Relaxed point defects in Ba2SnHfO6 (P4/mmm)

Each is one defect in a periodic cell, named by the atoms that it adds and removes. Nearby atoms may have rearranged, and its site needn't be the most stable one. Unless it was free, the lattice is the bulk crystal's, which may come from another functional.

One interstitial O atom (Ba20Hf10O61Sn10, charge -1, atomic moments summing to 0.9 μB), loosely relaxed in r2SCAN:
101
Lattice="-4.1606 -8.3212 0 -8.3212 4.1606 0 4.1606 0 -16.5726" pbc="T T T"
O -2.069 -4.152 -14.635
Sn -0.008 -4.149 -14.552
O -4.177 -2.072 -14.553
O -6.242 0.04 -14.566
Sn -4.162 0.001 -14.554
O -2.079 -0.039 -14.564
O 2.07 -0.008 -14.633
O -4.144 2.074 -14.55
O -4.168 -6.252 -14.547
O 0.007 -6.228 -14.548
Sn -8.326 -4.155 -14.512
O -6.241 -4.161 -14.492
Sn -4.157 -4.163 -14.512
O 0 -2.08 -14.534
Sn 0.009 -0.012 -14.55
Ba -6.247 -1.937 -12.559
Ba -2.074 1.938 -12.557
Ba -2.081 -6.239 -12.454
O -8.566 -4.164 -12.493
O -3.916 -4.155 -12.494
O -0.02 -4.156 -12.483
Ba -2.092 -2.112 -12.459
Ba 2.091 -2.047 -12.459
O -4.162 0.001 -12.482
O 0.021 -0.002 -12.482
O -6.241 -4.16 -11.364
O -4.233 -6.242 -10.385
Hf -8.178 -4.159 -10.389
Hf -4.304 -4.161 -10.39
O -2.089 -4.173 -10.384
Hf -0.029 -4.155 -10.387
O -8.248 -2.077 -10.386
O -4.234 -2.082 -10.385
O 0 -2.079 -10.388
O -2.082 -0.063 -10.39
Hf -4.16 0.001 -10.385
Hf 0.029 -0.004 -10.386
O 2.089 0.015 -10.383
O -6.239 0.065 -10.39
O -4.086 2.084 -10.385
O -6.241 -4.16 -9.425
Ba -2.079 -6.238 -8.339
O -8.535 -4.162 -8.274
O -3.948 -4.155 -8.275
O -0.017 -4.154 -8.297
Ba -2.094 -2.11 -8.334
O -4.16 0 -8.296
O 0.017 -0.004 -8.296
Ba -6.225 2.113 -8.334
Ba -6.249 -1.935 -8.23
Ba -2.076 1.936 -8.23
Hf -8.325 -4.154 -6.261
O -6.242 -4.16 -6.262
Hf -4.158 -4.163 -6.263
O -4.167 -6.248 -6.212
O -8.316 -2.07 -6.21
O -4.173 -2.074 -6.207
O 0 -2.079 -6.219
Hf -8.335 0.013 -6.212
O -6.24 0.027 -6.191
Hf -4.161 0.003 -6.201
O -2.082 -0.025 -6.192
Hf 0.011 -0.009 -6.209
O -4.15 2.078 -6.208
O -10.414 -4.17 -6.139
O -2.07 -4.147 -6.141
Ba -6.238 -6.228 -4.139
Ba -2.081 -6.241 -4.148
O -8.298 -4.157 -4.141
O -4.185 -4.165 -4.144
Ba -6.245 -2.092 -4.14
Ba -2.089 -2.083 -4.135
O -8.304 0.007 -4.137
O -4.154 0.004 -4.135
O -0.022 -0.006 -4.131
Ba -6.232 2.088 -4.135
O -4.163 -6.242 -2.088
O -10.403 -4.159 -2.106
Sn -8.323 -4.161 -2.086
O -6.242 -4.16 -2.07
Sn -4.157 -4.16 -2.094
O -2.075 -4.166 -2.109
O -8.32 -2.08 -2.086
O -4.159 -2.079 -2.099
Sn -8.316 0.003 -2.089
O -6.241 0.002 -2.098
Sn -4.163 0.001 -2.083
O -2.082 0.006 -2.069
Sn -0.003 0 -2.078
O -8.323 2.083 -2.083
O -4.16 2.081 -2.088
Ba -6.241 -6.239 -0.018
O -12.444 -4.157 -0.016
O -8.359 -4.165 -0.018
O -4.128 -4.152 -0.041
Ba -10.405 -2.09 -0.026
Ba -6.246 -2.084 -0.03
Ba -2.076 -2.079 -0.029
O -8.322 0.001 -0.036
O -4.191 -0.006 -0.035
Ba -6.239 2.093 -0.025

One interstitial Ba atom (Ba21Hf10O60Sn10, charge +2), loosely relaxed in r2SCAN:
101
Lattice="-4.1606 -8.3212 0 -8.3212 4.1606 0 4.1606 0 -16.5726" pbc="T T T"
Ba -2.037 -6.305 -16.561
O 0.22 -4.371 -16.562
O -4.407 -3.976 -16.561
O -8.138 -3.94 -16.562
Ba 2.016 -2.15 -16.563
Ba -2.148 -2.042 -16.562
O -4.367 -0.248 -16.561
O -0.017 -0.011 -16.562
Ba -2.042 2.125 -16.561
Ba -6.256 -2.095 -15.211
O -2.093 -4.174 -14.68
O -4.174 2.066 -14.683
O -4.079 -6.269 -14.539
O -0.107 -2.08 -14.544
O 2.053 -0.109 -14.545
Sn -0.012 -0.015 -14.506
O -2.079 0.08 -14.539
Sn -8.402 -4.247 -14.447
Sn -4.099 -4.24 -14.447
Sn -0.087 -4.106 -14.448
Sn -4.105 0.058 -14.446
O -0.182 -6.269 -14.24
O -6.239 -4.343 -14.241
O -4.006 -2.079 -14.242
O -6.268 0.154 -14.243
Ba -2.103 -6.289 -12.376
O -8.396 -4.289 -12.406
O -4.063 -4.231 -12.406
O -0.123 -4.111 -12.407
Ba -2.083 -2.059 -12.377
Ba 2.033 -2.086 -12.375
O -0.012 -0.016 -12.44
O -4.114 0.097 -12.403
Ba -2.059 2.056 -12.374
Ba -6.253 -2.091 -12.063
O -6.252 -4.168 -10.356
O -8.328 -2.096 -10.36
O -4.18 -2.092 -10.356
O -6.255 -0.016 -10.356
O -4.19 -6.259 -10.326
Hf -8.351 -4.198 -10.329
Hf -4.152 -4.192 -10.328
O -2.093 -4.174 -10.28
Hf -0.035 -4.155 -10.329
O 0.004 -2.089 -10.314
Hf -4.154 0.01 -10.323
O -2.087 -0.034 -10.32
Hf -0.012 -0.014 -10.335
O 2.063 0.002 -10.324
O -4.169 2.067 -10.271
Ba -2.091 -6.263 -8.303
O -8.342 -4.152 -8.276
O -4.174 -4.173 -8.276
Ba -6.254 -2.087 -8.251
Ba -2.105 -2.091 -8.273
O -8.324 -0.035 -8.276
O -4.177 -0.028 -8.272
O -0.009 0.002 -8.279
Ba -6.253 2.069 -8.274
Ba -2.081 2.066 -8.275
O -6.253 -4.173 -6.272
O -0.016 -2.093 -6.28
O -4.163 -6.255 -6.196
O -10.411 -4.169 -6.195
Hf -8.311 -4.194 -6.223
Hf -4.194 -4.156 -6.223
O -2.094 -4.18 -6.197
O -8.338 -2.091 -6.19
O -4.156 -2.088 -6.224
Hf -8.316 0.012 -6.223
O -6.247 -0.03 -6.225
Hf -4.171 -0.011 -6.215
O -2.097 0.008 -6.23
Hf -0.03 -0.036 -6.228
O -4.189 2.062 -6.236
Ba -2.092 -6.256 -4.487
Ba -6.262 -6.286 -4.177
Ba -6.241 -2.059 -4.173
Ba -2.127 -2.082 -4.175
Ba -6.22 2.06 -4.179
O -8.222 -4.237 -4.146
O -4.283 -4.115 -4.146
O -0.072 -0.124 -4.148
O -4.172 -0.009 -4.11
O -8.275 0.102 -4.146
O -4.341 -6.266 -2.31
O -10.4 -4.34 -2.311
O -2.108 -4.003 -2.309
O -8.166 -2.078 -2.312
Sn -8.26 -4.24 -2.104
Sn -4.248 -4.104 -2.104
Sn -0.081 -0.085 -2.105
Sn -8.267 0.061 -2.105
O -4.269 -2.077 -2.009
O -2.107 -0.106 -2.007
Sn -4.173 -0.01 -2.044
O -6.24 0.083 -2.012
O -4.079 2.056 -2.006
O -6.254 -4.172 -1.869
O -8.333 2.069 -1.868
Ba -10.413 -2.091 -1.342

One interstitial Hf atom (Ba20Hf11O60Sn10, charge +4), loosely relaxed in r2SCAN:
101
Lattice="-4.1606 -8.3212 0 -8.3212 4.1606 0 4.1606 0 -16.5726" pbc="T T T"
O -4.169 -4.158 -16.56
O -0.036 -0.003 -16.568
Sn -8.362 -4.209 -14.568
O -6.266 -0.011 -14.555
O -4.195 -6.262 -14.482
O -0.025 -6.273 -14.492
O -6.264 -4.196 -14.476
Sn -4.16 -4.194 -14.529
O -2.093 -4.195 -14.51
Sn -0.041 -4.172 -14.549
O -4.164 -2.094 -14.529
O -0.041 -2.094 -14.513
Sn -4.166 -0.005 -14.532
O -2.101 -0.027 -14.459
Sn -0.021 -0.016 -14.523
O 2.047 -0.031 -14.54
O -4.181 2.044 -14.527
Ba -6.226 -2.066 -12.846
Ba -2.112 -6.28 -12.578
Ba 1.985 -2.152 -12.617
Ba -2.105 -2.09 -12.56
Ba -2.095 2.02 -12.554
O -8.495 -4.337 -12.503
O -4.094 -4.159 -12.45
O -0.013 -4.118 -12.458
O -4.259 -0.058 -12.405
O -0.008 -0.035 -12.427
O -6.33 -4.192 -10.732
O -8.334 -2.162 -10.734
Hf -8.575 -4.416 -10.545
O -4.295 -6.278 -10.362
Hf -4.105 -4.279 -10.407
Hf -0.082 -4.092 -10.401
O -2.174 -0.2 -10.369
Hf -0.084 -0.034 -10.355
O -2.11 -4.193 -10.32
O -4.557 -2.21 -10.272
O 0.062 -2.124 -10.344
Hf -4.195 -0.1 -10.323
O -4.329 1.955 -10.264
O -6.351 -0.405 -10.247
O 2.005 -0.001 -10.247
Hf -6.629 -2.477 -9.875
O -7.826 -3.674 -8.614
O -4.301 -4.127 -8.303
O -8.284 -0.123 -8.296
O -0.086 -0.009 -8.295
Ba -6.209 -6.224 -8.24
Ba -2.047 -6.247 -8.239
Ba -2.096 -2.061 -8.181
O -4.162 -0.063 -8.233
Ba -6.318 2.013 -8.186
Ba -6.024 -1.851 -7.399
O -10.33 -4.152 -6.385
O -4.096 2.176 -6.365
O -2.07 -4.15 -6.259
O -4.087 -6.224 -6.235
O -0.025 -2.059 -6.248
Hf 0.045 0.02 -6.2
O -2.025 0.112 -6.181
Hf -4.109 -4.199 -6.136
Hf -8.284 -4.114 -6.076
O -6.206 -4.122 -6.106
O -8.297 -2.048 -6.111
Hf -8.366 0.055 -6.124
Hf -4.026 0.155 -6.096
O -4.019 -2.022 -6.033
O -6.209 0.157 -6.043
O -8.354 -4.192 -4.123
O -4.107 -4.191 -4.107
O -8.374 0.042 -4.103
O 0.067 0.009 -4.145
O -4.096 0.126 -4.09
Ba -6.175 -6.209 -4.02
Ba -10.387 -2.069 -4.033
Ba -2.067 -2.045 -4.04
Ba -6.249 2.09 -4.033
Ba -6.215 -2.045 -3.926
O -4.16 -6.239 -2.068
O -10.389 -4.14 -2.06
O -6.239 -4.137 -2.09
O -8.31 -2.079 -2.087
O -4.15 -2.064 -2.088
O -6.234 0.013 -2.094
O -2.063 0.009 -2.064
Sn 0.014 0.002 -2.065
O -8.303 2.091 -2.059
Sn -8.321 -4.16 -2.031
Sn -4.146 -4.155 -2.046
O -2.075 -4.16 -2.036
Sn -8.321 0.016 -2.042
Sn -4.144 0.029 -2.034
O -4.145 2.102 -2.036
Ba -10.408 -2.089 -0.064
Ba -6.24 -6.252 -0.017
O -12.47 -4.162 -0.014
O -4.189 -4.169 -0.008
Ba -6.248 -2.077 -0.007
Ba -2.091 -2.083 -0.033
O -8.297 -0.02 -0.002
Ba -6.245 2.075 -0.016

One interstitial Sn atom (Ba20Hf10O60Sn11, charge +4), loosely relaxed in r2SCAN:
101
Lattice="-4.1606 -8.3212 0 -8.3212 4.1606 0 4.1606 0 -16.5726" pbc="T T T"
O -0.008 -4.157 -16.561
Sn -8.315 -4.163 -14.558
Sn -4.167 -4.156 -14.55
O -4.156 -6.236 -14.501
O -0.005 -6.245 -14.502
O -6.242 -4.161 -14.491
O -2.091 -4.161 -14.486
Sn -0.01 -4.163 -14.528
O -4.164 -2.079 -14.495
O -0.001 -2.078 -14.493
O -6.247 -0.004 -14.488
Sn -4.163 0.002 -14.54
O -2.077 0.006 -14.491
Sn 0.008 0.004 -14.533
O 2.09 0.002 -14.495
O -4.16 2.082 -14.498
Ba -2.08 -6.241 -12.58
Ba 2.058 -2.11 -12.558
Ba -2.06 -2.047 -12.556
O -4.185 -4.171 -12.472
O -0.024 -4.174 -12.457
O -8.301 -4.15 -12.475
Ba -6.249 -2.052 -12.535
O -4.162 0.002 -12.471
O 0.024 0.016 -12.459
Ba -2.075 2.052 -12.538
Hf -8.432 -4.157 -10.524
Hf -4.049 -4.164 -10.521
Hf -4.16 0 -10.469
Hf -0.008 -4.133 -10.434
O -4.213 -2.098 -10.366
O 0 -2.079 -10.416
O -2.081 -0.07 -10.394
Hf 0.009 -0.027 -10.435
O -6.24 0.071 -10.392
O -4.108 2.099 -10.364
O -4.194 -6.234 -10.335
O -6.241 -4.159 -10.256
O -2.083 -4.166 -10.322
O -8.289 -2.086 -10.336
O 2.084 0.007 -10.324
Ba -2.081 -6.243 -8.289
O -8.209 -4.161 -8.289
Sn -6.24 -4.158 -8.289
O -4.271 -4.156 -8.287
O -0.006 -4.076 -8.288
Ba -2.071 -2.148 -8.287
Ba -6.258 -1.396 -8.285
O 0.005 -0.084 -8.288
O -4.161 -0.001 -8.287
Ba -2.064 1.393 -8.287
Ba -6.252 2.152 -8.289
O -10.399 -4.155 -6.254
O -6.242 -4.159 -6.321
O -2.086 -4.165 -6.253
O -4.196 -6.233 -6.241
O -8.29 -2.085 -6.24
O -4.214 -2.097 -6.208
O -0.001 -2.08 -6.16
O -2.082 -0.069 -6.182
O -6.242 0.071 -6.182
O -4.108 2.099 -6.212
Hf -8.432 -4.156 -6.055
Hf -4.052 -4.163 -6.052
Hf -8.332 0.029 -6.14
Hf -4.161 0.001 -6.105
Hf 0.008 -0.027 -6.143
O -8.298 -4.151 -4.104
O -4.183 -4.171 -4.101
O -8.347 -0.014 -4.117
O -4.162 0.001 -4.103
O 0.024 0.014 -4.119
Ba -6.235 -6.268 -4.038
Ba -10.403 -2.078 -3.995
Ba -6.248 -2.052 -4.038
Ba -2.06 -2.05 -4.02
Ba -6.262 2.049 -4.021
O -4.158 -6.235 -2.075
O -10.393 -4.16 -2.091
O -6.243 -4.16 -2.085
O -2.092 -4.161 -2.081
O -8.328 -2.083 -2.076
O -4.162 -2.081 -2.079
O -6.246 -0.005 -2.085
O -2.077 0.006 -2.089
O -8.322 2.079 -2.084
O -4.161 2.081 -2.08
Sn -8.318 -4.164 -2.026
Sn -4.169 -4.155 -2.019
Sn -8.33 -0.002 -2.043
Sn -4.161 0 -2.035
Sn 0.008 0.002 -2.049
Ba -6.24 -6.243 -0.007
O -8.322 -4.16 -0.002
Ba -10.405 -2.076 0.001
Ba -6.243 -2.074 0.001
Ba -2.081 -2.08 -0.002
O -8.326 0.002 -0.004
O -4.158 0 0
Ba -6.241 2.076 -0.003
O -8.314 4.158 -0.015

One interstitial Sn atom (Ba20Hf10O60Sn11, charge +2), loosely relaxed in r2SCAN:
101
Lattice="-4.1606 -8.3212 0 -8.3212 4.1606 0 4.1606 0 -16.5726" pbc="T T T"
O 0.121 -4.271 -16.567
O -4.296 -4.07 -16.567
O -8.23 -4.041 -16.568
O -4.271 -0.14 -16.567
O -0.011 -0.008 -16.569
Sn -6.25 -2.09 -15.011
O -2.087 -4.171 -14.608
O -4.169 2.068 -14.607
O -4.192 -6.258 -14.531
Sn -8.391 -4.225 -14.475
Sn -4.113 -4.234 -14.474
Sn -0.061 -4.108 -14.474
O 0.017 -2.084 -14.534
Sn -4.107 0.04 -14.473
O -2.082 -0.036 -14.53
Sn -0.007 -0.01 -14.515
O 2.066 0.015 -14.533
O 0.034 -6.247 -14.236
O -6.253 -4.129 -14.235
O -4.213 -2.097 -14.236
O -6.245 -0.054 -14.234
O -0.009 -0.011 -12.455
Ba -2.086 -6.273 -12.39
O -8.391 -4.26 -12.423
O -4.083 -4.23 -12.422
O -0.096 -4.109 -12.422
Ba -2.093 -2.069 -12.388
Ba 2.05 -2.094 -12.389
O -4.11 0.078 -12.42
Ba -2.069 2.073 -12.388
Ba -6.249 -2.091 -12.018
O -4.169 -6.257 -10.35
O -8.332 -2.091 -10.356
O -6.251 -0.006 -10.352
Hf -0.009 -0.011 -10.35
O 2.064 -0.012 -10.35
Hf -8.355 -4.197 -10.337
O -6.25 -4.172 -10.35
Hf -4.145 -4.194 -10.335
O -2.09 -4.17 -10.306
Hf -0.036 -4.144 -10.335
O -4.169 -2.089 -10.349
O -0.01 -2.084 -10.342
Hf -4.144 0.018 -10.33
O -2.082 -0.011 -10.344
O -4.167 2.072 -10.299
Ba -2.083 -6.258 -8.3
O -8.345 -4.157 -8.286
O -4.167 -4.178 -8.285
Ba -2.099 -2.086 -8.275
O -8.327 -0.02 -8.285
O -4.165 -0.019 -8.282
O -0.005 0.002 -8.292
Ba -6.253 2.066 -8.276
Ba -2.079 2.074 -8.275
Ba -6.253 -2.085 -8.224
O -6.25 -4.17 -6.264
O -0.011 -2.091 -6.269
O -4.157 -6.253 -6.208
O -10.41 -4.162 -6.208
Hf -8.316 -4.187 -6.225
Hf -4.184 -4.16 -6.224
O -2.09 -4.181 -6.208
O -8.34 -2.09 -6.206
O -4.156 -2.088 -6.236
Hf -8.319 0.008 -6.223
O -6.246 -0.023 -6.235
Hf -4.168 -0.008 -6.216
O -2.093 0.005 -6.239
Hf -0.023 -0.027 -6.23
O -4.184 2.066 -6.241
Ba -2.091 -6.255 -4.405
Ba -6.254 -6.272 -4.18
O -8.257 -4.219 -4.154
O -4.242 -4.125 -4.153
Ba -6.243 -2.068 -4.176
Ba -2.11 -2.082 -4.179
O -0.057 -0.085 -4.155
O -8.285 0.065 -4.152
Ba -6.231 2.068 -4.178
O -4.169 -0.007 -4.127
O -4.339 -6.262 -2.269
O -10.399 -4.337 -2.268
O -2.102 -4.005 -2.268
O -8.166 -2.078 -2.268
Sn -8.271 -4.23 -2.113
Sn -4.229 -4.11 -2.112
Sn -0.069 -0.069 -2.114
Sn -8.273 0.049 -2.112
Sn -4.17 -0.009 -2.066
O -6.25 -4.17 -1.96
O -4.256 -2.073 -2.032
O -2.106 -0.097 -2.031
O -6.235 0.078 -2.033
O -8.33 2.07 -1.959
O -4.084 2.054 -2.03
Ba -10.412 -2.092 -1.181
Ba -6.216 -6.282 -0.034
Ba -6.282 -2.057 -0.035
Ba -2.12 -2.124 -0.034
Ba -6.219 2.105 -0.034

One interstitial Sn atom (Ba20Hf10O60Sn11, charge +3, atomic moments summing to 0.9 μB), loosely relaxed in r2SCAN:
101
Lattice="-4.1606 -8.3212 0 -8.3212 4.1606 0 4.1606 0 -16.5726" pbc="T T T"
O 0.145 -4.295 -16.557
O -8.205 -4.017 -16.559
O -4.322 -4.046 -16.558
O -4.294 -0.164 -16.557
Sn -6.249 -2.089 -14.869
O -2.088 -4.17 -14.62
O -4.168 2.07 -14.62
O -4.228 -6.262 -14.539
Sn -4.098 -4.259 -14.484
Sn -8.418 -4.24 -14.485
Sn -0.078 -4.081 -14.484
O 0.053 -2.078 -14.543
O -2.076 -0.07 -14.54
Sn -0.008 -0.009 -14.518
Sn -4.079 0.061 -14.483
O 2.061 0.051 -14.541
O 0.084 -6.241 -14.31
O -6.259 -4.078 -14.309
O -4.26 -2.099 -14.31
O -6.239 -0.101 -14.309
O -0.009 -0.011 -12.462
Ba -2.084 -6.274 -12.372
O -8.373 -4.238 -12.442
O -4.104 -4.21 -12.441
O -0.075 -4.125 -12.441
Ba -2.094 -2.066 -12.369
Ba 2.048 -2.096 -12.369
O -4.127 0.057 -12.44
Ba -2.066 2.076 -12.369
Ba -6.249 -2.09 -11.948
O -4.161 -6.256 -10.37
O -8.337 -2.092 -10.354
O -0.018 -2.084 -10.361
O -2.084 -0.003 -10.365
O 2.065 -0.019 -10.37
Hf -8.359 -4.2 -10.325
O -6.249 -4.177 -10.347
Hf -4.141 -4.199 -10.325
O -2.09 -4.171 -10.333
Hf -0.039 -4.141 -10.324
O -4.164 -2.089 -10.347
O -6.251 -0.001 -10.348
Hf -4.141 0.021 -10.32
Hf -0.009 -0.01 -10.348
O -4.168 2.071 -10.325
Ba -2.082 -6.261 -8.278
O -8.351 -4.166 -8.288
O -4.159 -4.184 -8.288
O -0.015 -4.175 -8.288
Ba -2.101 -2.083 -8.26
O -4.161 -0.011 -8.284
O -0.005 0.002 -8.297
Ba -6.257 2.064 -8.26
Ba -2.078 2.073 -8.26
Ba -6.253 -2.085 -8.196
O -6.251 -4.171 -6.265
O -0.011 -2.091 -6.265
O -4.161 -6.253 -6.204
O -10.411 -4.164 -6.204
Hf -8.32 -4.187 -6.221
Hf -4.18 -4.163 -6.22
O -2.091 -4.179 -6.202
O -8.338 -2.091 -6.205
O -4.16 -2.088 -6.233
Hf -8.323 0.006 -6.22
O -6.247 -0.023 -6.233
Hf -4.167 -0.007 -6.212
O -2.093 0.002 -6.232
Hf -0.022 -0.025 -6.229
O -4.183 2.066 -6.234
Ba -2.092 -6.255 -4.376
Ba -6.25 -6.273 -4.183
O -8.256 -4.218 -4.152
O -4.246 -4.126 -4.151
Ba -6.248 -2.07 -4.179
Ba -2.11 -2.088 -4.183
O -0.055 -0.087 -4.154
O -8.285 0.065 -4.151
Ba -6.232 2.069 -4.183
O -4.17 -0.01 -4.123
O -4.29 -6.259 -2.258
O -10.403 -4.29 -2.258
O -2.098 -4.053 -2.258
O -8.211 -2.082 -2.257
Sn -8.275 -4.222 -2.119
Sn -4.222 -4.12 -2.118
Sn -0.061 -0.064 -2.121
Sn -8.28 0.044 -2.117
Sn -4.17 -0.009 -2.07
O -4.237 -2.081 -2.023
O -2.099 -0.078 -2.023
O -6.241 0.057 -2.024
O -4.103 2.061 -2.022
O -6.249 -4.171 -1.948
O -8.33 2.07 -1.947
Ba -10.411 -2.093 -1.052
Ba -6.221 -6.288 -0.063
Ba -6.276 -2.052 -0.062
Ba -2.127 -2.118 -0.063
Ba -6.212 2.098 -0.063
O -4.17 -0.008 -0.001

O in place of one Ba atom (Ba19Hf10O61Sn10, charge -2), loosely relaxed in r2SCAN:
100
Lattice="-4.1606 -8.3212 0 -8.3212 4.1606 0 4.1606 0 -16.5726" pbc="T T T"
O 0.013 -8.284 -16.569
O 0.009 -2.056 -14.565
O -4.161 -6.228 -14.529
O 0.013 -6.22 -14.49
Sn -8.317 -4.142 -14.501
O -6.24 -4.145 -14.508
Sn -4.159 -4.147 -14.503
O -2.076 -4.149 -14.527
Sn 0.007 -4.137 -14.509
O -4.154 -2.072 -14.535
O -6.232 0.017 -14.522
Sn -4.148 0.009 -14.503
O -2.065 0.01 -14.519
Sn 0.012 0.016 -14.511
O 2.089 0.021 -14.533
O -4.15 2.094 -14.524
O -4.152 -4.151 -12.454
O -0.002 -4.072 -12.47
O -4.15 -0.018 -12.465
O 0.038 0.001 -12.453
Ba -2.092 -6.206 -12.444
O -8.334 -4.162 -12.448
Ba -6.227 -2.054 -12.42
Ba -2.078 -2.074 -12.426
Ba -6.219 2.086 -12.43
Ba -2.082 2.084 -12.427
O -8.383 -2.052 -10.623
O -4.155 2.072 -10.523
O -4.13 -6.235 -10.368
O -6.234 -4.231 -10.45
Hf -8.274 -4.119 -10.366
O -2.082 -4.148 -10.4
O -4.084 -2.06 -10.436
O -0.003 -2.074 -10.363
O -2.06 0.023 -10.384
Hf 0.02 -0.003 -10.366
O -6.243 0.07 -10.441
Hf 0.016 -4.206 -10.349
Hf -4.188 -4.099 -10.336
Hf -4.188 0.011 -10.335
O 2.112 0.003 -10.296
Ba -6.137 -6.279 -8.29
Ba -2.139 -6.173 -8.291
O -8.313 -4.813 -8.284
O -4.093 -4.192 -8.291
O -0.083 -4.152 -8.29
O -8.115 -3.335 -8.297
Ba -2.107 -2.076 -8.292
O -0.01 -0.002 -8.291
O -4.087 0.136 -8.291
Ba -6.328 1.98 -8.291
O -10.37 -4.156 -6.285
O -4.131 -6.232 -6.21
Hf -8.274 -4.114 -6.212
Hf -4.189 -4.096 -6.247
O -2.084 -4.145 -6.182
O -0.003 -2.072 -6.221
Hf -8.307 -0.042 -6.231
Hf -4.188 0.014 -6.245
O -2.061 0.024 -6.199
Hf 0.019 0 -6.216
O -6.235 -4.227 -6.133
O -4.083 -2.058 -6.15
O -6.245 0.069 -6.14
O -4.158 2.074 -6.056
O -8.382 -2.05 -5.963
Ba -6.248 -6.237 -4.159
Ba -6.228 -2.055 -4.162
Ba -2.076 -2.073 -4.157
Ba -6.218 2.086 -4.152
Ba -2.089 -6.206 -4.14
O -8.332 -4.16 -4.131
O -4.152 -4.146 -4.125
O -4.147 -0.027 -4.115
O 0.037 -0.002 -4.129
O -8.325 0.086 -4.109
O -4.164 -6.229 -2.061
O -2.075 -4.15 -2.05
O -10.392 -4.138 -2.051
Sn -8.317 -4.145 -2.079
O -6.24 -4.142 -2.067
Sn -4.158 -4.148 -2.076
O -8.312 -2.063 -2.078
Sn -8.313 0.022 -2.07
O -6.233 0.014 -2.064
Sn -4.15 0.008 -2.076
O -2.066 0.009 -2.061
Sn 0.011 0.013 -2.069
O -4.15 2.094 -2.067
O -4.151 -2.073 -2.033
O -8.31 2.103 -2.014
Ba -6.232 -6.226 -0.004
O -4.16 -4.169 -0.004
O -8.318 -4.149 -0.005
Ba -10.395 -2.064 0
Ba -6.236 -2.066 -0.008
Ba -2.071 -2.066 -0.005
O -8.307 0.005 0
O -4.152 0.032 -0.01
Ba -6.231 2.096 -0.003

O in place of one Ba atom (Ba19Hf10O61Sn10, charge -3, atomic moments summing to 0.8 μB), loosely relaxed in r2SCAN:
100
Lattice="-4.1606 -8.3212 0 -8.3212 4.1606 0 4.1606 0 -16.5726" pbc="T T T"
Ba -2.095 -6.228 -16.547
Ba -6.241 -2.079 -16.481
Ba -2.064 -2.092 -16.543
Ba 2.097 -2.065 -16.545
Ba -2.098 2.067 -16.543
O -0.134 -6.25 -14.654
O -6.23 -4.283 -14.643
O -4.03 -2.073 -14.65
O -6.25 0.13 -14.647
O -4.133 -6.241 -14.51
O -2.08 -4.162 -14.53
Sn 0.031 -4.205 -14.474
Sn -8.276 -4.128 -14.469
Sn -4.188 -4.121 -14.478
O -0.027 -2.08 -14.509
Sn -4.205 -0.032 -14.467
O -2.076 0.025 -14.521
Sn 0.001 0.001 -14.5
O 2.077 -0.025 -14.522
O -4.159 2.081 -14.549
Ba -2.038 -6.238 -12.461
Ba -2.124 -2.082 -12.462
Ba -6.24 2.034 -12.46
Ba -2.08 2.131 -12.462
O -8.45 -4.304 -12.446
O -4.053 -4.24 -12.445
O -0.108 -4.078 -12.441
O -6.217 -2.087 -12.366
O 0 0.003 -12.439
O -4.028 0.15 -12.445
Hf 0.026 -4.201 -10.413
Hf -8.267 -4.124 -10.429
Hf -4.193 -4.109 -10.419
Hf -4.215 -0.038 -10.429
Hf -0.001 0.003 -10.374
O -4.129 -6.238 -10.35
O -2.081 -4.161 -10.33
O -0.031 -2.078 -10.349
O -2.08 0.032 -10.342
O 2.08 -0.024 -10.34
O -4.163 2.08 -10.319
O -6.233 -4.28 -10.228
O -8.436 -2.083 -10.237
O -4.031 -2.074 -10.221
O -6.251 0.108 -10.242
Ba -6.243 -2.075 -8.381
Ba -2.09 -6.224 -8.34
O -8.334 -4.166 -8.278
O -4.152 -4.177 -8.276
O -0.012 -4.141 -8.275
Ba -2.068 -2.09 -8.338
O -4.152 0.012 -8.278
O 0.001 0.002 -8.273
Ba -6.222 2.092 -8.346
Ba -2.102 2.068 -8.341
O -4.169 -6.241 -6.185
O -10.404 -4.151 -6.188
Hf -8.322 -4.154 -6.24
O -6.243 -4.153 -6.199
Hf -4.165 -4.16 -6.237
O -2.081 -4.157 -6.189
O -8.317 -2.076 -6.204
O -4.166 -2.081 -6.204
O 0.009 -2.076 -6.18
Hf -8.319 0.003 -6.236
O -6.241 -0.002 -6.2
Hf -4.162 0 -6.24
O -2.079 -0.008 -6.186
Hf -0.001 0.003 -6.217
O -4.162 2.084 -6.19
Ba -6.244 -6.236 -4.131
O -8.324 -4.152 -4.134
O -4.158 -4.161 -4.133
Ba -10.4 -2.076 -4.122
Ba -6.241 -2.081 -4.134
Ba -2.081 -2.081 -4.125
O -8.322 -0.006 -4.132
O -4.163 -0.002 -4.139
O 0.003 0.005 -4.127
Ba -6.24 2.08 -4.127
O -4.156 -6.237 -2.083
O -10.404 -4.154 -2.085
Sn -8.327 -4.161 -2.067
O -6.241 -4.16 -2.1
Sn -4.156 -4.159 -2.065
O -2.077 -4.166 -2.085
O -8.326 -2.082 -2.08
O -4.149 -2.077 -2.105
Sn -8.32 -0.002 -2.062
O -6.239 -0.012 -2.102
Sn -4.161 0.002 -2.075
O -2.082 0.016 -2.104
Sn 0 0.004 -2.061
O -8.322 2.081 -2.101
O -4.173 2.079 -2.109
O -8.305 -4.182 -0.015
O -4.175 -4.14 -0.014
O -8.306 0.014 -0.013
O -4.161 0.002 -0.015
O -0.014 -0.014 -0.013
